Relaxed point defects in YDy3Se6 (R3)

Each is one defect in a periodic cell, named by the atoms that it adds and removes. Nearby atoms may have rearranged, and its site needn't be the most stable one. Unless it was free, the lattice is the bulk crystal's, which may come from another functional.

Ca in place of one Dy atom (CaDy14Se30Y5, charge +1), relaxed in r2SCAN:
50
Lattice="0 -8.2694 -6.462 10.7423 -6.202 0 -3.5808 -10.3367 6.462" pbc="T T T"
Y 3.506 -10.358 -6.121
Se 8.134 -14.28 -4.93
Se 4.973 -12.419 -4.87
Se 1.003 -10.536 -4.85
Dy -0.095 -8.273 -3.582
Dy 3.551 -14.468 -3.535
Dy 0.025 -12.438 -2.92
Dy 7.125 -12.351 -2.93
Ca 3.294 -6.324 -2.801
Se 5.838 -14.516 -1.695
Se 9.625 -12.576 -1.651
Se -1.143 -10.187 -1.689
Se 6.091 -18.813 -1.621
Se 2.493 -16.334 -1.585
Se 6.003 -10.012 -1.637
Se 2.042 -8.512 -1.649
Se 9.184 -8.167 -1.574
Se 2.408 -3.87 -1.617
Se -1.303 -14.523 -1.547
Se 2.467 -12.647 -1.526
Dy 7.219 -16.593 -0.317
Dy 3.538 -10.356 -0.257
Dy -0.016 -4.122 -0.332
Dy 0.025 -16.671 -0.221
Y 3.798 -14.471 0.237
Y 7.226 -20.679 0.294
Y -0.021 -8.305 0.27
Y 7.221 -8.465 0.463
Se 5.05 -16.622 1.526
Se 4.717 -20.825 1.645
Se -2.22 -16.575 1.559
Se 8.241 -14.684 1.619
Se -2.407 -12.25 1.622
Se 4.724 -12.211 1.636
Se 8.583 -10.472 1.64
Se 4.649 -8.402 1.575
Se 1.1 -6.021 1.56
Se 1.032 -18.498 1.656
Se 1.393 -10.349 1.662
Se 1.526 -14.798 2.096
Dy 3.541 -18.591 2.836
Dy 7.176 -12.486 3.003
Dy 0.011 -12.351 3.06
Dy 7.144 -16.57 3.497
Dy 3.606 -10.298 3.54
Se 2.487 -15.977 3.989
Se 6.089 -14.336 4.867
Se 2.175 -12.263 4.938
Se -1.124 -10.491 4.864
Dy 3.609 -14.305 6.184

Ca in place of one Dy atom (CaDy29Se60Y10, charge -1), relaxed in r2SCAN:
100
Lattice="-3.5808 -2.0673 12.924 14.323 0 0 -3.5808 14.4714 6.462" pbc="T T T"
Se 4.707 0.155 1.584
Se 11.845 0.184 1.627
Se 1.361 2.049 1.583
Se 8.558 2.065 1.621
Dy 0.024 0.017 2.957
Dy 7.14 0.015 2.952
Dy 3.584 6.17 2.953
Dy 10.747 6.201 2.953
Dy 10.739 2.062 3.531
Ca 3.583 2.07 3.579
Se 9.373 -0.024 4.84
Se 2.503 8.131 4.836
Se 2.15 -0.078 4.866
Se -1.102 1.898 4.859
Se 6.159 1.899 4.864
Se 9.656 4.312 4.853
Se 2.437 4.385 4.861
Se -1.393 6.215 4.858
Se 5.776 6.207 4.857
Se 9.643 8.097 4.853
Se -1.093 10.502 4.853
Se 6.077 10.511 4.858
Dy 0.004 4.14 6.177
Dy 7.163 4.129 6.175
Dy 3.589 10.342 6.187
Dy 10.746 10.335 6.181
Y 0.008 -0.015 6.745
Y 7.179 0.015 6.744
Y 3.564 6.208 6.743
Y 10.744 6.206 6.762
Y 0.009 12.413 6.763
Y 7.163 12.41 6.772
Se 4.683 -0.181 8.091
Se 11.83 -0.175 8.089
Se 1.089 2.247 8.084
Se 8.267 2.257 8.092
Se -2.183 4.139 8.093
Se 4.982 4.138 8.08
Se 1.081 6.034 8.099
Se 8.253 6.034 8.09
Se -2.486 8.452 8.095
Se 4.675 8.45 8.091
Se 1.399 10.324 8.088
Se 8.56 10.327 8.084
Se -2.497 12.23 8.084
Se 4.672 12.236 8.098
Dy 3.585 2.065 9.399
Dy 10.753 2.07 9.413
Dy -0.002 8.268 9.423
Dy 7.158 8.268 9.412
Dy 0 4.132 9.999
Dy 7.162 4.14 9.99
Dy 3.582 10.345 9.993
Dy -3.584 10.352 9.998
Se 2.481 0.183 11.303
Se 9.633 0.18 11.298
Se -1.391 2.061 11.315
Se 5.772 2.068 11.308
Se 2.504 3.974 11.298
Se 9.649 3.964 11.315
Se -1.096 6.372 11.325
Se 6.064 6.379 11.32
Se 2.189 8.277 11.322
Se 9.348 8.276 11.318
Se -1.099 10.157 11.325
Se 6.065 10.153 11.325
Se -4.712 12.572 11.303
Se 2.483 12.574 11.316
Dy 7.158 0.002 12.648
Dy -3.587 6.2 12.645
Dy -0.006 12.407 12.646
Dy 0.001 -0.001 12.698
Dy 3.574 6.205 12.651
Dy 7.154 12.399 12.653
Y -3.575 2.059 13.223
Y 3.575 2.07 13.218
Y 0.005 8.269 13.231
Y 7.167 8.268 13.227
Se 1.1 1.933 14.506
Se -2.48 4.319 14.542
Se 4.686 4.319 14.544
Se -2.494 8.097 14.545
Se 8.249 1.895 14.552
Se 1.393 6.193 14.552
Se 8.558 6.196 14.552
Se 4.677 8.098 14.554
Se 1.1 10.512 14.557
Se 8.259 10.51 14.554
Se -2.186 12.389 14.558
Se 4.972 12.394 14.552
Dy -3.583 10.331 15.88
Dy 3.584 10.336 15.875
Dy 3.575 6.201 16.45
Dy -3.568 6.202 16.454
Dy -0.005 12.407 16.458
Dy 7.164 12.409 16.454
Se -1.39 10.323 17.767
Se 5.769 10.338 17.785
Se -4.667 12.231 17.773
Se 2.488 12.228 17.781
